Relaxed crystal structures

SnS (Cmcm), relaxed in HSE06+D3:
{"group": "Cmcm", "cell": {"a": 4.007, "b": 11.236, "c": 4.014}, "sites": [["Sn", "4c", 0, 0.1218, 0.25], ["S", "4c", 0, 0.3495, 0.25]]}
